Relaxed surfaces of ZnTeAlSb (Pmm2)

Miller indices refer to the conventional cell with roughly a = 4.3 Å, b = 4.3 Å, c = 6.1 Å. A slab's termination, or an adsorbate's site, needn't be the most stable one. Unless it was free, the lattice is the bulk crystal's, which may come from another functional.

A (100) slab (4 Al, 4 Sb, 4 Te and 4 Zn atoms), relaxed in r2SCAN+rVV10 with the first 8 atoms held:
16
Lattice="4.334 0 0 0 6.0823 0 0 0 29.5275" pbc="T T F"
Te 2.167 1.562 11.496
Zn 0 6.031 11.496
Al 2.167 3.166 13.675
Sb 0 4.647 13.675
Te 2.167 1.562 15.853
Zn 0 6.031 15.853
Al 2.167 3.166 18.031
Sb 0 4.647 18.031
Te 2.167 1.745 7.034
Zn 0 0.446 7.691
Al 2.167 3.128 9.281
Sb 0 4.6 9.333
Te 2.167 1.526 20.153
Zn 0 5.907 20.328
Al 2.167 3.571 21.864
Sb 0 4.768 22.709

A (100) slab (8 Al, 8 Sb, 8 Te and 8 Zn atoms), relaxed in r2SCAN+rVV10:
32
Lattice="4.334 0 0 0 12.1645 0 0 0 31.7057" pbc="T T F"
Sb 0 4.818 6.798
Al 2.167 3.711 7.645
Zn 0 6.088 9.19
Te 2.167 7.66 9.18
Te 2.167 1.596 9.354
Zn 0 0.214 9.878
Sb 0 4.625 11.409
Al 2.167 9.005 11.376
Al 2.167 3.168 11.639
Sb 0 10.51 11.553
Zn 0 5.944 13.633
Te 2.167 1.448 13.705
Te 2.167 7.556 13.67
Zn 0 11.987 13.697
Sb 0 4.546 15.815
Al 2.167 9.147 15.829
Al 2.167 3.064 15.877
Sb 0 10.629 15.891
Te 2.167 1.473 18.036
Zn 0 5.905 18.009
Te 2.167 7.531 18.001
Zn 0 12.026 18.073
Al 2.167 9.25 20.067
Sb 0 4.428 20.152
Al 2.167 2.922 20.329
Sb 0 10.707 20.296
Zn 0 6.296 21.828
Te 2.167 7.679 22.351
Zn 0 0.006 22.516
Te 2.167 1.577 22.526
Al 2.167 9.793 24.061
Sb 0 10.901 24.908

A (112) slab (7 Al, 7 Sb, 7 Te and 7 Zn atoms), relaxed in r2SCAN+rVV10 with the first 12 atoms held:
28
Lattice="6.1451 0 0 0.0317 8.6461 0 0 0 27.3734" pbc="T T F"
Zn 6.145 4.243 11.463
Te 4.617 6.47 11.529
Al 6.129 0.043 11.588
Sb 4.601 2.177 11.56
Zn 3.057 2.059 13.624
Te 1.528 4.286 13.69
Al 3.073 6.506 13.749
Sb 1.544 8.64 13.722
Zn 6.145 8.521 15.786
Te 4.585 2.102 15.852
Al 6.129 4.322 15.911
Sb 4.601 6.456 15.883
Sb 4.448 6.498 6.795
Te 4.483 2.172 7.174
Zn 5.724 8.503 7.704
Al 5.723 4.461 7.764
Zn 3.236 6.382 9.119
Al 3.052 2.191 9.421
Sb 1.588 4.374 9.416
Te 1.599 8.589 9.392
Sb 1.535 4.28 18.037
Zn 3.147 6.314 18.038
Te 1.58 8.572 17.98
Al 3.083 2.159 18.143
Al 5.626 0.025 19.613
Zn 5.703 4.121 19.653
Te 4.557 6.444 20.311
Sb 4.323 2.09 20.481

A (001) slab (6 Al, 6 Sb, 6 Te and 6 Zn atoms), relaxed in r2SCAN+rVV10 with the first 14 atoms held:
24
Lattice="6.1451 0 0 0.0317 6.145 0 0 0 32.5268" pbc="T T F"
Sb 1.544 1.536 11.839
Sb 4.633 4.609 11.839
Zn 0 0 13.222
Zn 3.088 3.073 13.222
Te 4.617 1.536 14.836
Te 1.56 4.609 14.836
Al 3.073 0 16.439
Al 0.016 3.073 16.439
Sb 1.544 1.536 17.921
Sb 4.633 4.609 17.921
Zn 0 0 19.305
Zn 3.088 3.073 19.305
Te 4.617 1.536 20.918
Te 1.56 4.609 20.918
Te 4.545 1.608 8.683
Te 1.632 4.537 8.683
Zn 0 0 9.954
Al 3.073 0 10.29
Al 0.016 3.073 10.29
Al 3.073 0 22.585
Al 0.016 3.073 22.585
Sb 1.307 1.3 24.114
Sb 4.87 4.845 24.114
Zn 3.088 3.073 24.341

A (102) slab (6 Al, 6 Sb, 6 Te and 6 Zn atoms), relaxed in r2SCAN+rVV10 with the first 8 atoms held:
24
Lattice="4.334 0 0 0 10.6258 0 0 0 28.031" pbc="T T F"
Te 2.167 4.376 12.127
Al 2.167 7.08 12.195
Zn 0 10.506 13.298
Sb 0 7.928 13.41
Te 2.167 0.804 14.621
Al 2.167 3.507 14.689
Zn 0 6.934 15.791
Sb 0 4.356 15.904
Te 2.167 0.661 6.989
Al 2.167 3.061 7.697
Sb 0 4.383 8.245
Zn 0 6.83 8.843
Al 2.167 0.192 9.561
Te 2.167 8.03 9.598
Zn 0 3.458 10.821
Sb 0 0.862 10.891
Te 2.167 7.834 17.124
Al 2.167 10.511 17.181
Sb 0 0.896 18.298
Zn 0 3.576 18.426
Te 2.167 4.241 19.72
Al 2.167 6.86 19.816
Zn 0 9.703 20.055
Sb 0 7.531 21.234
